Relaxed surfaces of Ba5NbSc2O9Br2 (P4mm)

Miller indices refer to the conventional cell with roughly a = 4.2 Å, c = 19.6 Å. A slab's termination, or an adsorbate's site, needn't be the most stable one. Unless it was free, the lattice is the bulk crystal's, which may come from another functional.

A (001) slab (5 Ba, 2 Br, 1 Nb, 9 O and 2 Sc atoms, net moment 0.7 μB), relaxed in r2SCAN+rVV10 with the first 9 atoms held:
19
Lattice="4.1649 0 0 0 4.1649 0 0 0 32.957" pbc="T T F"
Ba 0 0 13.017
O 2.082 2.082 13.238
O 0 0 15.679
Ba 2.082 2.082 15.852
Nb 0 0 17.704
O 2.082 0 17.737
O 0 2.082 17.737
O 0 0 19.76
Ba 2.082 2.082 19.821
Br 2.082 2.082 7.84
Ba 0 0 9.237
O 2.082 0 10.96
O 0 2.082 10.96
Sc 2.082 2.082 11.271
Sc 0 0 21.738
O 2.082 0 22.006
O 0 2.082 22.006
Ba 2.082 2.082 23.706
Br 0 0 25.094

A (101) slab (15 Ba, 6 Br, 3 Nb, 27 O and 6 Sc atoms, net moment 1.5 μB), relaxed in r2SCAN+rVV10 with the first 21 atoms held:
57
Lattice="4.1649 0 0 0 19.9653 0 0 0 27.6266" pbc="T T F"
Ba 2.082 0.053 11.58
O 0 1.897 11.973
Ba 0 13.112 12.236
Ba 2.082 3.935 12.408
O 2.082 14.804 12.597
O 0 6.077 12.865
Ba 0 16.812 13.025
Ba 2.082 7.737 13.219
O 0 19.415 13.581
Nb 0 1.43 14.003
O 2.082 1.462 14.01
Br 2.082 11.373 13.994
O 0 3.441 14.432
O 0 14.369 14.634
Sc 2.082 14.67 14.698
Sc 0 5.373 14.844
O 2.082 5.642 14.901
O 2.082 16.593 15.108
Br 0 8.621 15.537
Ba 2.082 19.15 15.653
O 0 1.028 16.046
Ba 0 14.36 7.98
O 0 2.904 8.157
Ba 2.082 4.534 8.472
O 2.082 15.795 8.523
O 0 6.743 8.742
Ba 2.082 8.249 8.85
Ba 0 17.744 9.093
Br 2.082 12.41 9.626
O 0 0.266 9.767
Nb 0 2.183 9.855
O 2.082 2.298 10
O 0 4.203 10.482
O 0 15.28 10.487
Sc 2.082 15.526 10.596
Sc 0 6.17 10.752
O 2.082 6.439 10.752
O 2.082 17.48 10.953
Br 0 9.385 11.143
Ba 0 12.143 16.537
Ba 2.082 3.216 16.554
O 2.082 13.907 16.644
O 0 5.214 16.946
Ba 0 15.954 17.062
Ba 2.082 7.032 17.574
O 0 18.665 17.722
O 2.082 0.599 18.042
Nb 0 0.733 18.028
O 0 2.561 18.432
Br 2.082 10.749 18.516
O 0 13.763 18.651
Sc 2.082 13.984 18.666
O 2.082 15.964 18.734
O 2.082 4.636 18.781
Sc 0 4.591 18.863
Ba 2.082 18.271 19.494
Br 0 7.026 20.037

A (110) slab (20 Ba, 8 Br, 4 Nb, 36 O and 8 Sc atoms, net moment 3.7 μB), relaxed in r2SCAN+rVV10:
76
Lattice="5.89 0 0 0 19.5261 0 0 0 27.58" pbc="T T F"
O 1.358 3.258 8.266
O 4.614 7.391 8.271
O 1.703 16.243 8.295
Br 2.861 10.49 9.006
Br 5.782 13.117 8.957
Ba 5.795 9.317 9.116
Ba 2.824 14.237 9.12
Ba 5.819 5.334 9.343
Ba 5.799 1.346 9.478
Nb 2.741 3.229 9.45
Sc 3.132 7.226 9.496
Sc 0.177 16.364 9.502
Ba 2.95 18.133 9.479
O 3.081 1.304 9.551
O 2.997 5.244 9.58
O 5.853 18.301 9.73
O 1.34 7.649 10.583
O 4.27 15.894 10.6
O 4.552 3.296 10.918
O 4.304 7.624 11.028
O 1.351 15.92 11.031
O 1.63 3.274 11.073
Br 5.853 10.636 12.19
Br 2.893 12.926 12.202
O 0.006 1.193 12.347
Nb 0.004 3.278 12.346
O 0.042 5.388 12.317
Sc 0.04 7.356 12.294
Ba 2.913 9.373 12.28
Ba 5.837 14.154 12.264
Sc 2.965 16.202 12.301
O 2.956 18.181 12.28
Ba 2.978 1.348 12.388
Ba 2.976 5.394 12.389
Ba 0.015 18.047 12.4
O 1.566 7.66 13.684
O 4.497 15.903 13.688
O 1.429 3.317 13.827
O 4.374 3.317 13.753
O 4.511 7.66 13.896
O 1.552 15.903 13.892
O 2.951 1.193 15.233
Ba 0.033 1.348 15.192
Nb 2.949 3.278 15.234
Ba 0.031 5.394 15.191
Ba 2.96 18.047 15.18
O 2.987 5.388 15.263
Sc 2.985 7.356 15.286
Ba 5.858 9.373 15.3
Ba 2.892 14.154 15.316
Sc 0.02 16.202 15.279
O 0.011 18.181 15.3
Br 2.908 10.636 15.39
Br 5.838 12.926 15.378
O 4.575 3.274 16.507
O 4.296 15.92 16.549
O 1.359 7.624 16.552
O 1.607 3.296 16.662
O 4.285 7.649 16.997
O 1.325 15.894 16.98
O 2.908 18.301 17.85
O 0.136 1.304 18.029
O 0.052 5.244 18
Ba 2.854 1.346 18.102
Nb 5.686 3.229 18.13
Sc 0.187 7.226 18.084
Sc 3.122 16.364 18.078
Ba 0.005 18.133 18.101
Ba 2.874 5.334 18.237
Ba 2.85 9.317 18.464
Ba 5.769 14.237 18.46
Br 5.806 10.49 18.574
Br 2.837 13.117 18.623
O 4.303 3.258 19.314
O 1.669 7.391 19.309
O 4.648 16.243 19.285

A (100) slab (15 Ba, 6 Br, 3 Nb, 27 O and 6 Sc atoms, net moment 1.7 μB), relaxed in r2SCAN+rVV10 with the first 19 atoms held:
57
Lattice="4.1649 0 0 0 19.5261 0 0 0 26.2122" pbc="T T F"
Ba 2.082 1.387 12.065
O 0 3.272 12.065
Ba 2.082 5.356 12.065
O 0 7.546 12.065
Ba 2.082 9.244 12.065
Br 2.082 12.961 12.065
O 0 16.025 12.065
Sc 2.082 16.332 12.065
O 2.082 18.299 12.065
O 0 1.214 14.147
Nb 0 3.239 14.147
O 2.082 3.272 14.147
O 0 5.295 14.147
Sc 0 7.271 14.147
O 2.082 7.546 14.147
Br 0 10.592 14.147
Ba 0 14.296 14.147
O 2.082 16.025 14.147
Ba 0 18.078 14.147
Br 2.082 12.75 7.568
Ba 2.082 9.128 7.736
O 0 7.552 7.888
O 0 16.213 7.94
Ba 2.082 1.378 8.028
O 0 3.338 8.028
Sc 2.082 16.542 8.032
Ba 2.082 5.354 8.092
O 2.082 18.458 8.375
Ba 0 14.213 9.695
O 2.082 7.559 9.91
Br 0 10.445 9.863
O 0 1.26 9.983
Nb 0 3.268 9.982
O 2.082 3.305 10.003
O 0 5.344 10.007
Sc 0 7.342 9.959
O 2.082 15.965 9.96
Ba 0 18.091 10.04
Ba 2.082 1.365 16.166
O 0 3.283 16.154
Ba 2.082 5.405 16.268
O 0 7.497 16.267
O 0 16.026 16.302
Sc 2.082 16.296 16.269
O 2.082 18.282 16.326
Ba 2.082 9.286 16.435
Br 2.082 13.045 16.48
O 0 1.24 18.03
Nb 0 3.202 18.083
O 2.082 3.195 18.135
O 0 5.145 18.213
O 2.082 7.332 18.223
Ba 0 18.197 18.195
Sc 0 7.186 18.259
O 2.082 16.058 18.327
Ba 0 14.553 18.525
Br 0 10.082 18.803

A (102) slab (15 Ba, 6 Br, 3 Nb, 27 O and 6 Sc atoms, net moment 2.3 μB), relaxed in r2SCAN+rVV10 with the first 19 atoms held:
57
Lattice="4.1649 0 0 0 21.2286 0 0 0 26.5383" pbc="T T F"
Ba 2.082 2.475 11.731
Br 0 8.108 11.87
O 0 19.076 12.021
O 0 13.923 12.086
Sc 2.082 14.205 12.207
O 0 4.489 12.59
Nb 0 20.94 12.816
O 2.082 20.97 12.828
O 2.082 16.014 12.979
Ba 2.082 6.051 13.256
Ba 0 11.515 13.323
O 0 1.602 13.622
O 2.082 13.106 14.002
Ba 2.082 18.419 14.004
Sc 0 3.419 14.398
O 2.082 3.672 14.506
Br 2.082 9.47 14.715
O 0 20.152 14.744
Ba 0 14.994 14.807
Br 0 10.015 7.831
Ba 2.082 4.131 8.199
O 0 15.478 8.266
O 0 20.783 8.516
Sc 2.082 15.851 8.555
O 0 6.078 8.746
Nb 0 1.277 9.084
O 2.082 1.488 9.104
Ba 2.082 7.809 9.156
Ba 0 13.092 9.367
O 2.082 17.416 9.626
O 0 3.299 9.813
Ba 2.082 19.908 9.996
O 2.082 14.547 10.088
Sc 0 5.161 10.568
O 2.082 5.365 10.667
Br 2.082 11.119 10.894
Ba 0 16.624 11.049
O 0 0.685 11.051
Ba 2.082 0.762 15.518
Br 0 6.406 15.73
O 0 17.53 15.717
O 0 12.251 15.946
Sc 2.082 12.511 16.026
O 0 2.927 16.53
O 2.082 19.314 16.596
Nb 0 19.295 16.704
O 2.082 14.347 16.835
O 0 0.013 17.205
Ba 2.082 4.422 17.209
Ba 0 9.639 17.31
O 2.082 11.481 17.842
Ba 2.082 16.881 17.919
Sc 0 1.713 18.109
O 0 18.36 18.302
O 2.082 2.09 18.399
Ba 0 13.078 18.481
Br 2.082 7.554 18.745
